Relaxed structures: Fm-3m Ir(111) on I4/mcm CuAl2(110)

13 cells of Ir(111) on 4 of CuAl2(110), with [13-4] along [001]; the film is strained by +0.1% and −1.9% in the plane and +0.6% along its normal. The learned potential PET-MAD placed the film on the substrate, for up to three pairs of terminations. DFT then relaxed up to 6 Å on each side of the interface, with the rest of the substrate held and the rest of the film rigid, and the same atoms of each slab alone.

The interface (Al48Cu24Ir78), relaxed in r2SCAN+rVV10:
150
Lattice="9.5824 0 0 4.7912 8.4711 0 0 0 38.4" pbc="T T F"
Al 4.788 2.121 7.237
Al 9.579 2.121 7.237
Al 7.183 6.357 7.237
Al 11.975 6.357 7.237
Cu 1.197 0.002 7.676
Cu 3.594 0 7.673
Cu 5.989 0.002 7.676
Cu 8.385 0 7.673
Cu 3.593 4.237 7.676
Cu 5.99 4.236 7.673
Cu 8.384 4.237 7.676
Cu 10.781 4.236 7.673
Al 2.395 2.119 8.386
Al 7.186 2.119 8.386
Al 4.791 6.355 8.386
Al 9.582 6.355 8.386
Al 4.79 0.754 9.778
Al 9.581 0.754 9.778
Al 4.79 3.489 9.777
Al 9.581 3.489 9.777
Al 7.186 4.99 9.778
Al 11.977 4.99 9.778
Al 7.185 7.725 9.777
Al 11.976 7.725 9.777
Al 2.396 2.118 11.112
Al 7.187 2.118 11.112
Al 4.792 6.354 11.112
Al 9.583 6.354 11.112
Cu 1.198 0 11.864
Cu 3.593 0 11.864
Cu 5.989 0 11.864
Cu 8.385 0 11.864
Cu 3.593 4.236 11.864
Cu 5.989 4.236 11.864
Cu 8.385 4.236 11.864
Cu 10.78 4.236 11.864
Al 4.791 2.118 12.633
Al 9.582 2.118 12.633
Al 7.187 6.353 12.633
Al 11.978 6.353 12.633
Al 2.377 0.758 13.934
Al 2.416 3.462 13.923
Al 7.225 3.47 13.946
Al 9.6 5.024 13.931
Al 9.568 7.696 13.947
Al 7.144 0.77 13.951
Al 4.827 5.011 13.951
Al 4.757 7.695 13.956
Al 4.955 2.087 15.338
Al 9.418 2.144 15.322
Al 11.976 6.313 15.322
Al 7.175 6.405 15.321
Cu 1.105 0.042 16.029
Cu 3.687 4.191 16.02
Cu 6.094 4.247 16.042
Cu 10.814 4.26 16.024
Cu 13.07 8.46 16.032
Cu 8.43 4.353 16.053
Cu 8.357 8.439 16.054
Cu 10.737 8.37 16.081
Al 2.398 2.115 16.438
Al 4.779 6.353 16.931
Al 7.194 2.107 17.441
Al 9.566 6.361 17.474
Al 9.65 3.49 18.005
Al 9.204 0.516 18.132
Al 4.752 0.743 18.058
Al 7.177 5.475 18.074
Al 11.943 7.263 18.094
Al 5.184 3.67 18.152
Al 2.607 4.406 18.171
Al 6.987 8.332 18.193
Ir 4.803 6.365 19.45
Ir 8.465 2.401 19.78
Ir 9.195 5.096 19.838
Ir 5.907 1.839 19.887
Ir 9.971 7.628 19.937
Ir 3.303 1.171 20.082
Ir 11.052 3.105 20.105
Ir 11.807 5.742 20.136
Ir 0.763 0.499 20.2
Ir 4.012 3.77 20.206
Ir 6.619 4.402 20.17
Ir 7.372 6.976 20.156
Ir 12.56 8.331 20.185
Ir 4.809 0.703 22.265
Ir 7.369 1.375 22.308
Ir 9.953 2.034 22.342
Ir 8.118 3.95 22.302
Ir 10.675 4.617 22.31
Ir 3.7 5.297 22.338
Ir 6.262 5.918 22.345
Ir 8.866 6.578 22.319
Ir 2.236 0.043 22.364
Ir 2.953 2.646 22.356
Ir 5.537 3.311 22.363
Ir 11.433 7.235 22.363
Ir 14.016 7.864 22.352
Ir 6.275 0.276 24.544
Ir 4.434 2.215 24.55
Ir 7.015 2.881 24.548
Ir 2.589 4.181 24.541
Ir 7.753 5.478 24.537
Ir 8.499 8.083 24.547
Ir 8.851 0.922 24.55
Ir 1.846 1.571 24.551
Ir 9.592 3.53 24.555
Ir 5.171 4.829 24.556
Ir 10.335 6.126 24.553
Ir 12.911 6.788 24.556
Ir 5.912 7.437 24.556
Ir 0.755 0.481 26.776
Ir 3.334 1.132 26.776
Ir 5.914 1.784 26.776
Ir 8.494 2.436 26.776
Ir 11.074 3.087 26.776
Ir 4.072 3.739 26.776
Ir 6.651 4.39 26.776
Ir 9.231 5.042 26.776
Ir 11.811 5.694 26.776
Ir 4.809 6.345 26.776
Ir 7.388 6.997 26.776
Ir 9.968 7.648 26.776
Ir 12.548 8.3 26.776
Ir 2.238 0.037 28.985
Ir 4.818 0.688 28.985
Ir 7.398 1.34 28.985
Ir 9.978 1.992 28.985
Ir 2.975 2.643 28.985
Ir 5.555 3.295 28.985
Ir 8.135 3.946 28.985
Ir 10.715 4.598 28.985
Ir 3.712 5.25 28.985
Ir 6.292 5.901 28.985
Ir 8.872 6.553 28.985
Ir 11.452 7.205 28.985
Ir 4.449 7.856 28.985
Ir 6.298 0.247 31.163
Ir 8.878 0.898 31.163
Ir 1.875 1.55 31.163
Ir 4.455 2.201 31.163
Ir 7.035 2.853 31.163
Ir 9.615 3.505 31.163
Ir 2.613 4.156 31.163
Ir 5.192 4.808 31.163
Ir 7.772 5.46 31.163
Ir 10.352 6.111 31.163
Ir 12.932 6.763 31.163
Ir 5.93 7.414 31.163
Ir 8.509 8.066 31.163

The strained slab of Fm-3m Ir(111) alone (Ir78), relaxed in r2SCAN+rVV10:
78
Lattice="9.5824 0 0 4.7912 8.4711 0 0 0 25.6" pbc="T T F"
Ir 0.743 0.506 7.293
Ir 3.323 1.158 7.293
Ir 5.903 1.81 7.293
Ir 8.483 2.461 7.293
Ir 11.063 3.113 7.293
Ir 4.06 3.764 7.293
Ir 6.64 4.416 7.293
Ir 9.22 5.068 7.293
Ir 11.8 5.719 7.293
Ir 4.798 6.371 7.293
Ir 7.377 7.023 7.293
Ir 9.957 7.674 7.293
Ir 12.537 8.326 7.293
Ir 2.217 0.049 9.472
Ir 4.796 0.7 9.472
Ir 7.376 1.352 9.472
Ir 9.956 2.004 9.472
Ir 2.954 2.655 9.472
Ir 5.534 3.307 9.472
Ir 8.114 3.959 9.472
Ir 10.693 4.61 9.472
Ir 3.691 5.262 9.472
Ir 6.271 5.913 9.472
Ir 8.851 6.565 9.472
Ir 11.431 7.217 9.472
Ir 14.01 7.868 9.472
Ir 6.27 0.258 11.688
Ir 8.85 0.909 11.688
Ir 1.848 1.561 11.688
Ir 4.428 2.212 11.688
Ir 7.008 2.864 11.688
Ir 9.587 3.516 11.688
Ir 2.585 4.167 11.688
Ir 5.165 4.819 11.688
Ir 7.745 5.471 11.688
Ir 10.325 6.122 11.688
Ir 12.904 6.774 11.688
Ir 5.902 7.426 11.688
Ir 8.482 8.077 11.688
Ir 0.756 0.481 13.92
Ir 3.336 1.132 13.92
Ir 5.916 1.784 13.92
Ir 8.496 2.436 13.92
Ir 11.076 3.087 13.92
Ir 4.073 3.739 13.92
Ir 6.653 4.39 13.92
Ir 9.233 5.042 13.92
Ir 11.813 5.694 13.92
Ir 4.81 6.345 13.92
Ir 7.39 6.997 13.92
Ir 9.97 7.649 13.92
Ir 12.55 8.3 13.92
Ir 2.24 0.037 16.13
Ir 4.82 0.688 16.13
Ir 7.4 1.34 16.13
Ir 9.98 1.992 16.13
Ir 2.977 2.643 16.13
Ir 5.557 3.295 16.13
Ir 8.137 3.946 16.13
Ir 10.717 4.598 16.13
Ir 3.714 5.25 16.13
Ir 6.294 5.901 16.13
Ir 8.874 6.553 16.13
Ir 11.454 7.205 16.13
Ir 4.451 7.856 16.13
Ir 6.3 0.247 18.308
Ir 8.88 0.898 18.308
Ir 1.877 1.55 18.308
Ir 4.457 2.201 18.308
Ir 7.037 2.853 18.308
Ir 9.617 3.505 18.308
Ir 2.614 4.156 18.308
Ir 5.194 4.808 18.308
Ir 7.774 5.46 18.308
Ir 10.354 6.111 18.308
Ir 12.934 6.763 18.308
Ir 5.931 7.415 18.308
Ir 8.511 8.066 18.308

The interface (Al48Cu24Ir78), relaxed in r2SCAN+rVV10:
150
Lattice="9.5824 0 0 4.7912 8.4711 0 0 0 38.4" pbc="T T F"
Al 4.783 0.748 7.224
Al 9.574 0.748 7.224
Al 4.786 3.498 7.222
Al 9.577 3.498 7.222
Al 7.179 4.984 7.224
Al 11.97 4.984 7.224
Al 7.182 7.733 7.222
Al 11.973 7.733 7.222
Al 2.391 2.121 8.473
Al 7.183 2.121 8.473
Al 4.787 6.357 8.473
Al 9.578 6.357 8.473
Cu 1.195 0.005 9.358
Cu 3.589 0.005 9.361
Cu 5.986 0.005 9.358
Cu 8.381 0.005 9.361
Cu 3.59 4.241 9.358
Cu 5.985 4.24 9.361
Cu 8.381 4.241 9.358
Cu 10.776 4.24 9.361
Al 4.786 2.123 10.061
Al 9.577 2.123 10.061
Al 7.181 6.359 10.061
Al 11.973 6.359 10.061
Al 2.392 0.781 11.457
Al 7.184 0.781 11.457
Al 2.393 3.469 11.454
Al 7.185 3.469 11.454
Al 4.788 5.017 11.457
Al 9.579 5.017 11.457
Al 4.789 7.705 11.454
Al 9.58 7.705 11.454
Al 4.791 2.118 12.781
Al 9.582 2.118 12.781
Al 7.187 6.353 12.781
Al 11.978 6.353 12.781
Cu 1.214 0.001 13.527
Cu 8.389 0.022 13.538
Cu 3.586 4.234 13.533
Cu 5.992 4.216 13.537
Cu 5.996 0 13.554
Cu 8.388 4.233 13.558
Cu 10.775 4.248 13.571
Cu 8.4 8.464 13.564
Al 4.793 6.355 14.133
Al 2.401 2.118 14.195
Al 7.189 2.115 14.311
Al 9.588 6.356 14.306
Al 9.664 0.78 15.611
Al 4.739 3.452 15.617
Al 7.184 4.871 15.647
Al 11.945 5.058 15.649
Al 7.256 7.646 15.63
Al 4.807 0.731 15.695
Al 9.599 3.497 15.701
Al 12.01 7.828 15.651
Al 4.805 6.346 16.716
Al 2.42 2.119 16.811
Al 7.223 2.122 17.006
Al 9.613 6.35 16.975
Cu 8.538 0.039 17.696
Cu 5.894 4.184 17.704
Cu 3.529 4.325 17.736
Cu 6.105 8.383 17.697
Cu 6.078 0.165 17.875
Cu 8.364 4.085 17.883
Cu 10.764 4.35 17.874
Cu 8.457 8.337 17.899
Al 7.176 6.153 18.045
Al 12.022 6.567 18.088
Al 4.635 2.149 18.171
Al 9.811 2.069 18.183
Ir 4.84 6.342 19.188
Ir 0.77 0.445 20.143
Ir 6.01 1.742 20.143
Ir 11.134 3.061 20.13
Ir 4.16 3.732 20.15
Ir 6.71 4.426 20.126
Ir 9.294 5.054 20.116
Ir 10.016 7.598 20.076
Ir 12.602 8.25 20.148
Ir 3.377 1.132 20.155
Ir 8.472 2.447 20.155
Ir 11.897 5.583 20.215
Ir 7.419 7.053 20.213
Ir 4.861 0.672 22.335
Ir 10.014 1.987 22.343
Ir 3.019 2.639 22.345
Ir 5.606 3.302 22.34
Ir 6.315 5.904 22.344
Ir 8.911 6.548 22.336
Ir 11.501 7.179 22.336
Ir 4.483 7.827 22.338
Ir 2.252 0.05 22.39
Ir 7.447 1.319 22.376
Ir 8.171 3.954 22.352
Ir 10.741 4.58 22.375
Ir 3.777 5.253 22.382
Ir 6.331 0.236 24.565
Ir 8.916 0.893 24.572
Ir 1.909 1.549 24.574
Ir 4.499 2.19 24.554
Ir 7.074 2.852 24.566
Ir 9.649 3.498 24.584
Ir 2.65 4.151 24.576
Ir 5.233 4.8 24.579
Ir 7.809 5.456 24.567
Ir 10.393 6.102 24.57
Ir 12.97 6.755 24.571
Ir 5.963 7.407 24.573
Ir 8.549 8.059 24.565
Ir 0.815 0.453 26.799
Ir 3.394 1.105 26.799
Ir 5.974 1.756 26.799
Ir 8.554 2.408 26.799
Ir 11.134 3.06 26.799
Ir 4.131 3.711 26.799
Ir 6.711 4.363 26.799
Ir 9.291 5.015 26.799
Ir 11.871 5.666 26.799
Ir 4.869 6.318 26.799
Ir 7.449 6.97 26.799
Ir 10.028 7.621 26.799
Ir 12.608 8.273 26.799
Ir 2.298 0.009 29.009
Ir 4.878 0.661 29.009
Ir 7.458 1.313 29.009
Ir 10.038 1.964 29.009
Ir 3.035 2.616 29.009
Ir 5.615 3.267 29.009
Ir 8.195 3.919 29.009
Ir 10.775 4.571 29.009
Ir 3.772 5.222 29.009
Ir 6.352 5.874 29.009
Ir 8.932 6.526 29.009
Ir 11.512 7.177 29.009
Ir 4.51 7.829 29.009
Ir 6.358 0.219 31.187
Ir 8.938 0.871 31.187
Ir 1.936 1.522 31.187
Ir 4.516 2.174 31.187
Ir 7.095 2.826 31.187
Ir 9.675 3.477 31.187
Ir 2.673 4.129 31.187
Ir 5.253 4.781 31.187
Ir 7.832 5.432 31.187
Ir 10.412 6.084 31.187
Ir 12.992 6.735 31.187
Ir 5.99 7.387 31.187
Ir 8.57 8.039 31.187
